Relaxed crystal structures

Cs2NaYI6 (Fm-3m), relaxed in r2SCAN+rVV10:
{"group": "Fm-3m", "cell": {"a": 12.108}, "sites": [["Cs", "8c", 0.25, 0.25, 0.25], ["Na", "4a", 0, 0, 0], ["Y", "4b", 0.5, 0.5, 0.5], ["I", "24e", 0.2528, 0, 0]]}

Cs2NaLuI6 (Fm-3m), relaxed in r2SCAN+rVV10:
{"group": "Fm-3m", "cell": {"a": 12.016}, "sites": [["Cs", "8c", 0.25, 0.25, 0.25], ["Na", "4a", 0, 0, 0], ["Lu", "4b", 0.5, 0.5, 0.5], ["I", "24e", 0.255, 0, 0]]}

Cs2NaLuBr6 (Fm-3m), relaxed in r2SCAN+rVV10:
{"group": "Fm-3m", "cell": {"a": 11.121}, "sites": [["Cs", "8c", 0.25, 0.25, 0.25], ["Na", "4a", 0, 0, 0], ["Lu", "4b", 0.5, 0.5, 0.5], ["Br", "24e", 0.2557, 0, 0]]}

Cs2LuAuBr6 (Fm-3m), relaxed in r2SCAN+rVV10:
{"group": "Fm-3m", "cell": {"a": 11.071}, "sites": [["Cs", "8c", 0.25, 0.25, 0.25], ["Au", "4a", 0, 0, 0], ["Lu", "4b", 0.5, 0.5, 0.5], ["Br", "24e", 0.2542, 0, 0]]}

Fr2CsYBr6 (Fm-3m), relaxed in r2SCAN+rVV10:
{"group": "Fm-3m", "cell": {"a": 12.185}, "sites": [["Fr", "8c", 0.25, 0.25, 0.25], ["Cs", "4a", 0, 0, 0], ["Y", "4b", 0.5, 0.5, 0.5], ["Br", "24e", 0.2729, 0, 0]]}

Fr2CsScBr6 (Fm-3m), relaxed in r2SCAN+rVV10:
{"group": "Fm-3m", "cell": {"a": 11.9}, "sites": [["Fr", "8c", 0.25, 0.25, 0.25], ["Cs", "4a", 0, 0, 0], ["Sc", "4b", 0.5, 0.5, 0.5], ["Br", "24e", 0.2788, 0, 0]]}

Cs2RaBaBr6 (Fm-3m), relaxed in r2SCAN+rVV10:
{"group": "Fm-3m", "cell": {"a": 12.603}, "sites": [["Cs", "8c", 0.25, 0.25, 0.25], ["Ra", "4a", 0, 0, 0], ["Ba", "4b", 0.5, 0.5, 0.5], ["Br", "24e", 0.253, 0, 0]]}

Fr2CsYBr6 (I4/m), relaxed in r2SCAN+rVV10:
{"group": "I4/m", "cell": {"a": 8.337, "c": 12.526}, "sites": [["Fr", "4d", 0, 0.5, 0.25], ["Cs", "2a", 0, 0, 0], ["Y", "2b", 0, 0, 0.5], ["Br", "4e", 0, 0, 0.2759], ["Br", "8h", 0.1977, 0.3603, 0]]}
